Relaxed point defects in SrTa2O6 (Pnma)

Each is one defect in a periodic cell, named by the atoms that it adds and removes. Nearby atoms may have rearranged, and its site needn't be the most stable one. Unless it was free, the lattice is the bulk crystal's, which may come from another functional.

Ta in place of one O atom (O47Sr8Ta17, charge +6, atomic moments summing to 0.6 μB), loosely relaxed in r2SCAN:
72
Lattice="0 7.6388 -5.6248 0 7.6388 5.6248 11.0448 0 0" pbc="T T T"
Ta 3.936 7.454 -5.487
O 8.621 7.263 -4.839
O 5.722 7.488 -4.469
O 0.255 7.363 -4.106
O 3.24 7.622 -3.577
O 9.513 9.548 -3.558
Sr 6.551 9.548 -3.208
Ta 9.461 7.625 -3.082
O 1.742 9.549 -2.956
Ta 1.543 3.785 -2.573
O 9.471 5.726 -2.65
Sr 5.159 5.834 -2.636
Ta 1.447 7.476 -2.633
Ta 1.446 11.621 -2.633
O 7.825 3.529 -2.102
Ta 3.618 9.548 -2.114
O 1.508 5.716 -2
O 7.907 7.928 -1.996
O 7.906 11.168 -1.996
O 10.807 3.56 -1.577
O 10.838 7.897 -1.639
O 10.837 11.201 -1.638
O 4.984 8.212 -1.413
O 4.983 10.886 -1.413
O 5.179 3.566 -1.256
O 2.495 8.178 -0.945
O 2.495 10.919 -0.945
O 2.383 3.368 -0.754
O 6.845 5.776 -0.765
O 6.846 13.322 -0.764
Ta 7.074 3.868 -0.302
O 3.829 5.794 -0.268
O 3.831 13.304 -0.265
Sr 10.584 5.744 -0.224
Ta 7.205 7.622 -0.201
Ta 7.204 11.476 -0.2
Sr 10.584 13.352 -0.223
O 7.139 1.91 -0.015
Ta 3.935 4.006 0.139
Sr 0.4 1.91 0.213
Sr 0.35 9.548 0.197
O 7.117 9.549 0.156
Ta 3.948 7.689 0.364
Ta 3.948 11.409 0.363
O 8.618 4.196 0.788
O 8.731 7.263 0.765
O 8.73 11.834 0.766
O 3.993 9.549 0.885
O 5.721 7.393 1.103
O 5.721 11.703 1.103
O 5.72 3.971 1.156
O 0.254 4.093 1.519
O 0.282 7.392 1.603
O 0.281 11.702 1.602
O 3.239 3.839 2.047
O 3.128 7.178 2.012
O 3.127 11.921 2.011
O 9.594 9.548 2.06
Ta 9.46 3.832 2.542
Ta 9.495 7.674 2.62
O 1.685 9.548 2.596
Sr 5.993 9.549 2.635
Ta 9.495 11.42 2.619
Sr 5.161 5.626 2.989
O 9.47 5.732 2.976
Ta 1.543 7.672 3.052
O 7.825 7.929 3.523
O 1.508 5.742 3.625
O 10.806 7.899 4.048
O 5.179 7.893 4.368
O 2.382 8.088 4.873
Ta 7.076 7.591 5.324

Ta in place of one O atom (O47Sr8Ta17, charge -2, atomic moments summing to 0.7 μB), loosely relaxed in r2SCAN:
72
Lattice="0 7.6388 -5.6248 0 7.6388 5.6248 11.0448 0 0" pbc="T T T"
Ta 3.911 7.772 -5.358
O 8.691 7.246 -4.872
O 5.858 7.367 -4.391
O 0.235 7.36 -4.082
O 9.568 9.549 -3.562
Ta 3.274 9.55 -3.453
O 3.354 7.315 -3.388
Ta 9.474 7.64 -3.064
Sr 6.307 9.547 -3.042
Ta 1.578 3.828 -2.656
O 9.404 5.698 -2.654
O 1.309 9.549 -2.697
Sr 5.085 5.698 -2.6
Ta 1.527 7.58 -2.621
Ta 1.524 11.52 -2.616
O 7.862 3.437 -2.073
O 1.404 5.686 -2.092
O 7.905 7.952 -2.023
O 7.902 11.146 -2.025
O 10.775 3.515 -1.625
O 10.721 7.813 -1.582
O 10.72 11.285 -1.58
O 5.251 3.454 -1.184
O 5.279 7.878 -1.225
O 5.276 11.218 -1.226
O 2.388 3.466 -0.928
O 6.938 5.719 -0.811
O 2.336 7.985 -0.772
O 2.337 11.11 -0.772
O 6.937 13.377 -0.81
Sr 10.588 5.704 -0.261
Sr 10.584 13.395 -0.26
Ta 7.075 3.839 -0.23
Ta 7.085 7.591 -0.211
Ta 7.083 11.504 -0.211
O 3.872 5.73 -0.033
O 3.88 13.365 -0.026
Sr 0.416 9.547 0.136
O 7.157 9.548 0.124
Sr 0.594 1.909 0.192
O 7.223 1.91 0.167
Ta 3.941 7.65 0.192
Ta 3.94 11.45 0.193
Ta 3.92 3.693 0.259
O 8.693 4.213 0.753
O 8.686 7.238 0.762
O 4.107 9.548 0.772
O 8.685 11.859 0.762
O 5.857 4.095 1.229
O 5.82 7.383 1.244
O 5.822 11.711 1.245
O 0.237 4.099 1.546
O 0.23 7.363 1.529
O 0.229 11.731 1.528
O 3.201 7.3 2.032
O 9.585 9.548 1.953
O 3.202 11.795 2.034
O 3.345 4.142 2.226
O 1.577 9.548 2.487
Ta 9.473 3.82 2.563
Ta 9.472 7.683 2.569
Sr 5.939 9.547 2.578
Ta 9.474 11.416 2.567
Sr 5.079 5.761 3.028
O 9.404 5.759 2.972
Ta 1.578 7.63 2.968
O 1.406 5.773 3.538
O 7.861 8.021 3.552
O 10.774 7.945 3.999
O 5.249 8.003 4.443
O 2.386 7.991 4.697
Ta 7.067 7.618 5.396

Ta in place of one Sr atom (O48Sr7Ta17, charge +3), loosely relaxed in r2SCAN:
72
Lattice="0 7.6388 -5.6248 0 7.6388 5.6248 11.0448 0 0" pbc="T T T"
Ta 3.916 7.676 -5.415
O 8.669 7.253 -4.83
O 5.742 7.374 -4.412
O 0.359 7.623 -4.255
O 9.887 9.547 -3.972
O 3.188 7.242 -3.585
O 1.655 9.549 -3.391
Ta 9.435 7.621 -3.06
Sr 5.877 9.548 -3.016
O 9.533 5.767 -2.664
Sr 5.109 5.732 -2.586
Ta 1.628 7.521 -2.557
Ta 1.628 11.579 -2.559
Ta 1.564 3.772 -2.545
O 7.931 8.069 -2.051
O 7.933 11.028 -2.051
O 7.86 3.474 -2.028
O 1.388 5.73 -2.045
O 10.84 7.987 -1.737
O 10.84 11.11 -1.736
O 10.76 3.46 -1.501
O 5.218 3.573 -1.222
O 5.268 7.885 -1.206
O 5.269 11.213 -1.206
O 2.39 8.083 -0.887
O 2.39 11.014 -0.888
O 6.987 5.743 -0.776
O 6.987 13.354 -0.776
O 2.182 3.301 -0.629
Ta 7.058 3.848 -0.206
O 3.805 5.725 -0.202
Sr 10.59 5.728 -0.183
Ta 7.103 7.612 -0.19
Ta 7.102 11.484 -0.19
O 3.804 13.373 -0.202
Sr 10.592 13.369 -0.183
O 7.127 1.91 0.177
Ta 3.917 3.784 0.21
Ta 3.971 7.659 0.234
Sr 0.426 9.548 0.209
O 7.146 9.548 0.18
Ta 3.97 11.44 0.234
Ta 0.556 1.913 0.699
O 4.095 1.91 0.763
O 8.668 4.205 0.795
O 8.696 7.275 0.825
O 4.044 9.549 0.761
O 8.695 11.824 0.826
O 5.743 4.085 1.213
O 5.767 7.376 1.223
O 5.766 11.721 1.222
O 0.358 3.839 1.372
O 0.273 7.405 1.655
O 0.273 11.691 1.654
O 3.189 4.217 2.039
O 9.608 9.549 2.031
O 3.142 7.285 2.069
O 3.142 11.813 2.069
Ta 9.438 3.839 2.563
Ta 9.476 7.718 2.645
O 1.659 9.549 2.595
Sr 5.928 9.548 2.61
Ta 9.475 11.38 2.645
Sr 5.109 5.728 3.039
O 9.532 5.692 2.963
Ta 1.565 7.687 3.079
O 1.388 5.73 3.582
O 7.861 7.984 3.598
O 10.759 8.001 4.126
O 5.218 7.886 4.403
O 2.179 8.159 4.998
Ta 7.058 7.611 5.419

Ta in place of one Sr atom (O48Sr7Ta17, charge +2, atomic moments summing to 0.8 μB), loosely relaxed in r2SCAN:
72
Lattice="0 7.6388 -5.6248 0 7.6388 5.6248 11.0448 0 0" pbc="T T T"
Ta 3.909 7.672 -5.41
O 8.664 7.292 -4.849
O 5.741 7.379 -4.423
O 0.379 7.527 -4.154
O 9.986 9.549 -3.906
O 3.202 7.236 -3.566
O 1.673 9.549 -3.159
Ta 9.482 7.659 -3.074
Sr 5.881 9.548 -3.028
O 9.518 5.778 -2.729
Ta 1.519 3.79 -2.556
Sr 5.096 5.727 -2.595
Ta 1.626 7.519 -2.549
Ta 1.627 11.581 -2.548
O 7.84 3.486 -2.058
O 7.942 8.075 -2.069
O 7.944 11.022 -2.068
O 1.431 5.709 -1.996
O 10.826 7.938 -1.671
O 10.827 11.162 -1.67
O 10.737 3.553 -1.589
O 5.187 3.56 -1.228
O 5.259 7.883 -1.216
O 5.26 11.214 -1.216
O 6.971 5.736 -0.798
O 2.38 8.055 -0.825
O 2.382 11.04 -0.827
O 6.971 13.361 -0.8
O 2.134 3.279 -0.569
Ta 7.063 3.847 -0.218
O 3.811 5.713 -0.194
Sr 10.59 5.708 -0.195
Ta 7.093 7.614 -0.228
Ta 7.093 11.482 -0.229
O 3.81 13.384 -0.195
Sr 10.589 13.391 -0.194
O 7.101 1.91 0.138
Ta 3.908 3.788 0.215
Ta 3.955 7.661 0.246
Sr 0.44 9.549 0.192
O 7.135 9.549 0.161
Ta 3.956 11.44 0.246
Ta 0.763 1.911 0.724
O 4.057 1.909 0.789
O 8.663 4.167 0.776
O 8.696 7.269 0.769
O 4.068 9.549 0.77
O 8.694 11.831 0.77
O 5.741 4.079 1.202
O 5.779 7.371 1.213
O 5.779 11.727 1.213
O 0.38 3.932 1.472
O 0.29 7.404 1.607
O 0.289 11.693 1.607
O 9.601 9.549 2.014
O 3.203 4.222 2.059
O 3.135 7.288 2.066
O 3.135 11.81 2.066
Ta 9.484 3.801 2.55
Ta 9.449 7.695 2.598
O 1.653 9.549 2.636
Sr 5.933 9.549 2.599
Ta 9.448 11.402 2.598
O 9.519 5.682 2.896
Sr 5.096 5.732 3.03
Ta 1.52 7.671 3.069
O 1.431 5.751 3.631
O 7.84 7.973 3.567
O 10.737 7.908 4.036
O 5.187 7.898 4.397
O 2.134 8.179 5.056
Ta 7.063 7.609 5.407
